Relaxed structures from a DFT study of the 180° domain wall on (11-20) in wurtzite Al0.500Mg0.250Ti0.250N

They can include metastable forms and reference structures, such as a clean host or a free molecule. Learned potentials proposed many of the starting structures, and made any amorphous part.

The alloy with the wall at one place (60 Al, 30 Mg, 120 N and 30 Ti atoms), relaxed in r2SCAN+rVV10:
240
Lattice="9.9933 0 0 0 11.1879 0 0.0391 2.7564 24.3039" pbc="T T T"
N 0.102 4.875 0.692
N 5.371 4.89 0.735
Ti 4.867 3.086 0.839
Al 9.676 3.091 0.806
N 7.84 8.584 0.849
Ti 4.779 8.722 0.835
Al 9.785 8.685 0.821
N 0.283 10.487 0.797
Mg 7.385 10.577 0.841
N 2.969 2.987 0.867
Mg 2.221 4.911 0.902
Al 7.352 4.897 0.867
N 2.859 8.754 0.948
Al 2.291 10.555 0.872
N 5.239 10.583 0.917
N 7.727 3.097 0.986
N 0.406 2.15 2.331
N 2.802 0.321 2.446
Ti 9.816 0.363 2.384
Al 2.289 2.159 2.407
Mg 9.819 5.848 2.424
Mg 4.753 5.879 2.442
N 5.429 7.841 2.369
N 0.288 7.863 2.393
Al 4.709 0.331 2.473
N 5.316 2.134 2.515
Al 7.238 2.238 2.537
N 7.664 5.863 2.485
Ti 7.3 7.715 2.479
Al 2.234 7.763 2.473
N 7.886 0.426 2.552
N 2.726 5.99 2.553
N 2.826 3.121 3.984
Al 2.203 5.004 4.031
N 2.574 8.773 4
N 0.323 10.601 3.968
Al 2.258 10.58 4.011
N 5.374 10.694 4.048
Al 4.747 3.087 4.075
N 7.719 3.084 4.127
Mg 9.795 3.138 4.078
N 5.362 4.849 4.128
Al 7.251 4.899 4.077
Mg 4.657 8.709 4.091
N 7.874 8.708 4.123
Ti 9.961 8.685 4.072
Ti 7.278 10.606 4.093
N 0.371 5.042 4.166
N 2.862 11.532 5.524
Al 9.765 5.87 5.649
N 5.428 7.612 5.634
Al 4.765 11.533 5.645
Ti 2.325 2.178 5.658
N 5.253 2.177 5.667
Al 7.183 2.178 5.66
N 2.902 5.726 5.701
Ti 4.836 5.838 5.66
N 7.814 5.877 5.668
N 0.146 7.732 5.708
Al 7.296 7.742 5.728
Mg 2.272 7.75 5.742
N 7.685 11.521 5.698
Mg 9.765 11.524 5.702
N 0.496 2.203 5.787
N 5.405 4.822 7.244
N 0.332 4.878 7.194
N 5.336 10.686 7.234
Al 4.786 3.044 7.27
N 7.869 3.021 7.251
Al 9.797 3.076 7.273
Ti 2.247 4.943 7.326
Ti 7.321 4.925 7.294
Mg 4.762 8.645 7.335
N 7.779 8.698 7.306
Mg 2.285 10.496 7.26
Al 7.239 10.527 7.265
N 2.877 3.069 7.377
N 2.79 8.614 7.427
Al 9.74 8.653 7.35
N 0.185 10.505 7.377
N 5.41 2.133 8.765
N 0.328 7.774 8.828
N 0.338 2.198 8.882
Al 7.288 2.194 8.887
Mg 4.792 5.914 8.945
N 7.684 5.889 8.878
Mg 9.792 5.891 8.904
Al 2.178 7.742 8.873
Al 7.211 7.761 8.905
Ti 4.836 11.515 8.869
N 7.752 11.476 8.892
Ti 9.774 11.481 8.868
N 2.923 11.62 8.942
Al 2.251 2.208 8.985
N 2.677 5.841 8.95
N 5.399 7.804 9.035
N 7.88 3.157 10.358
N 0.478 10.592 10.372
N 2.692 3.1 10.533
Al 9.759 3.087 10.545
Al 2.226 4.888 10.525
Al 7.257 4.914 10.462
Al 4.737 8.598 10.502
N 7.745 8.646 10.541
Mg 9.821 8.644 10.511
Ti 2.364 10.527 10.483
Ti 7.222 10.468 10.533
Mg 4.752 3.026 10.554
N 0.336 4.89 10.6
N 2.819 8.583 10.584
N 5.235 10.471 10.554
N 5.396 4.978 10.671
N 2.747 11.523 12.03
N 5.307 1.965 12.101
Mg 7.275 2.136 12.085
Al 2.214 2.202 12.138
N 0.298 2.255 12.136
N 2.805 5.8 12.139
Ti 9.806 5.841 12.126
N 7.831 5.887 12.057
Al 2.273 7.657 12.143
N 5.321 7.746 12.142
Al 7.213 7.708 12.071
N 7.789 11.311 12.062
Mg 9.942 11.49 12.104
Ti 4.775 5.84 12.154
N 0.405 7.672 12.243
Al 4.741 11.48 12.168
N 0.297 4.866 13.645
Mg 4.842 2.984 13.704
Al 2.235 4.809 13.726
Ti 7.334 4.899 13.736
N 2.859 8.468 13.718
N 7.729 8.535 13.683
Al 9.792 8.567 13.731
Al 4.817 8.667 13.699
N 2.701 3.034 13.76
Al 9.799 3.049 13.758
N 5.391 4.989 13.761
N 9.799 10.396 13.797
Mg 2.702 10.515 13.8
N 5.007 10.493 13.77
Ti 7.892 10.494 13.762
N 7.804 3.117 13.855
Al 5.434 11.498 15.304
Al 2.945 2.139 15.405
N 9.836 2.233 15.427
N 2.541 5.766 15.354
N 7.347 5.875 15.392
Ti 2.931 7.592 15.37
N 4.955 7.653 15.363
Ti 7.898 7.684 15.427
N 9.747 7.707 15.357
N 7.356 11.457 15.414
N 4.832 2.042 15.511
Al 7.96 2.127 15.503
Mg 0.349 5.792 15.463
Al 5.406 5.799 15.46
Mg 0.349 11.483 15.451
N 2.42 11.517 15.52
Al 5.445 3.016 16.958
Al 0.413 3.089 17.002
N 2.383 3.077 16.977
Al 2.909 4.909 17.041
N 4.882 4.872 17.004
N 2.522 8.588 16.981
Ti 5.368 8.63 17.009
Ti 2.84 10.52 16.988
N 4.857 10.517 16.96
Al 7.987 10.55 17.009
N 7.294 2.896 17.058
Mg 7.99 4.834 17.082
N 9.964 4.816 17.065
Mg 0.36 8.641 17.075
N 7.31 8.678 17.083
N 9.776 10.512 17.063
N 4.755 2.132 18.546
N 4.842 7.663 18.508
Al 8.014 2.144 18.598
Ti 2.816 2.174 18.61
N 9.907 2.208 18.639
Al 5.426 5.835 18.581
N 2.531 5.862 18.631
Al 2.921 7.665 18.619
Ti 5.317 11.503 18.62
N 7.294 11.471 18.6
Mg 0.431 5.835 18.674
N 7.306 5.944 18.706
Al 7.998 7.703 18.711
Mg 0.391 11.441 18.663
N 2.537 11.425 18.653
N 9.819 7.759 18.777
N 2.333 3.189 20.147
N 7.461 2.982 20.209
Al 0.387 3.069 20.235
Ti 7.892 4.897 20.24
Al 2.97 4.964 20.204
N 4.888 5.032 20.213
N 2.397 8.671 20.161
Mg 5.389 8.657 20.224
Ti 7.909 10.492 20.231
Mg 5.409 3.034 20.272
N 9.72 4.812 20.336
Al 0.401 8.646 20.258
N 7.429 8.668 20.282
Al 2.933 10.513 20.283
N 4.867 10.65 20.262
N 9.769 10.468 20.383
N 2.277 11.368 21.735
Ti 5.36 5.906 21.831
N 7.275 5.986 21.803
Al 8.022 7.732 21.837
Al 7.998 13.32 21.81
N 2.558 5.793 21.883
Ti 2.856 7.709 21.866
N 9.878 7.811 21.854
Al 0.458 11.443 21.859
Al 5.434 11.446 21.889
N 7.375 11.462 21.852
Mg 2.844 13.288 21.864
N 9.908 13.286 21.881
Mg 0.412 5.829 21.956
N 4.81 7.752 21.965
N 4.893 13.194 21.96
N 7.275 2.95 23.302
Ti 5.415 2.977 23.436
N 4.918 4.879 23.426
Al 0.408 8.588 23.448
N 2.316 8.568 23.372
Mg 2.85 10.492 23.425
Al 0.486 3.086 23.453
Al 2.882 4.856 23.501
Mg 7.87 4.877 23.472
N 7.417 8.605 23.451
Al 5.469 8.652 23.475
N 5.08 10.482 23.47
Ti 7.902 10.456 23.457
N 9.86 10.49 23.468
N 2.402 3.087 23.594
N 9.922 4.804 23.61
